Relaxed structures: In0.25Ga0.75Sb/In0.0625Al0.9375Sb on InAs(001)

Each layer is strained to the substrate's lattice, and an alloy is one quasirandom cell.

A superlattice of the two layers (Al22Ga17In9Sb48), relaxed in r2SCAN:
96
Lattice="8.6069 0 0 0 8.6069 0 0 0 37.8566" pbc="T T T"
Ga 4.36 0.004 0.771
In 8.56 0.004 0.76
Ga 4.345 4.3 0.82
Ga 8.555 4.3 0.761
Sb 2.131 4.303 2.228
Sb 2.244 0 2.293
Sb 6.463 4.291 2.408
Sb 6.374 0.011 2.476
In 2.153 2.17 3.988
Ga 6.435 2.168 4.011
In 2.153 6.436 3.989
Ga 6.436 6.437 3.962
Sb 8.518 2.148 5.629
Sb 4.377 2.161 5.646
Sb 4.402 6.441 5.61
Sb 8.493 6.455 5.593
Ga 4.349 4.317 7.145
Ga 8.552 4.317 7.142
Ga 4.352 8.589 7.146
Ga 8.552 8.589 7.145
Sb 2.158 4.379 8.598
Sb 2.147 8.518 8.614
Sb 6.454 0 8.744
Sb 6.439 4.303 8.727
Ga 2.171 6.437 10.238
In 2.165 2.154 10.26
Ga 6.435 2.163 10.258
Ga 6.442 6.444 10.252
Sb 8.598 6.379 11.748
Sb 8.499 2.234 11.848
Sb 4.321 6.462 11.816
Sb 4.406 2.134 11.909
Ga 4.355 4.322 13.37
Ga 8.542 4.335 13.408
Ga 4.375 8.577 13.423
In 8.554 8.581 13.438
Sb 2.163 4.308 14.809
Sb 2.258 8.606 14.945
Sb 6.424 4.333 15.022
Sb 6.367 8.585 15.153
In 2.193 2.201 16.605
Ga 6.41 2.193 16.604
In 2.195 6.41 16.611
Ga 6.41 6.419 16.654
Sb 8.515 2.242 18.175
Sb 8.527 6.368 18.196
Sb 4.394 2.179 18.305
Sb 4.383 6.433 18.328
Al 4.342 0.008 19.835
In 8.577 0.007 19.817
Al 8.571 4.299 19.829
Al 4.338 4.3 19.884
Sb 2.233 0.006 21.435
Sb 2.137 4.3 21.377
Sb 6.379 0.004 21.509
Sb 6.47 4.303 21.453
Al 2.159 2.166 22.97
Al 6.45 2.166 23.021
Al 2.159 6.444 22.962
Al 6.45 6.444 23.016
Sb 0.014 2.152 24.543
Sb 4.29 6.447 24.55
Sb 0.015 6.458 24.538
Sb 4.291 2.163 24.554
Al 0.007 0 26.099
Al 4.298 0 26.099
Al 0.007 4.306 26.1
Al 4.298 4.306 26.1
Sb 6.447 4.305 27.643
Sb 2.151 0.001 27.662
Sb 6.457 0.001 27.653
Sb 2.161 4.305 27.652
Al 2.165 2.159 29.206
Al 6.444 2.159 29.206
Al 2.165 6.45 29.206
Al 6.444 6.45 29.207
Sb 0.004 2.23 30.727
Sb 0.004 6.379 30.726
Sb 4.301 2.138 30.782
Sb 4.301 6.47 30.782
Al 4.296 4.304 32.312
In 0.012 0 32.382
Al 4.295 0 32.367
Al 0.012 4.305 32.36
Sb 2.18 4.306 33.911
Sb 6.433 4.305 33.87
Sb 6.365 0 34.002
Sb 2.245 8.606 34.041
Al 2.194 2.193 35.529
Al 6.421 2.194 35.475
Al 2.194 6.415 35.536
Al 6.421 6.414 35.478
Sb 8.585 2.243 36.981
Sb 8.583 6.365 36.989
Sb 4.336 2.176 37.11
Sb 4.339 6.43 37.118
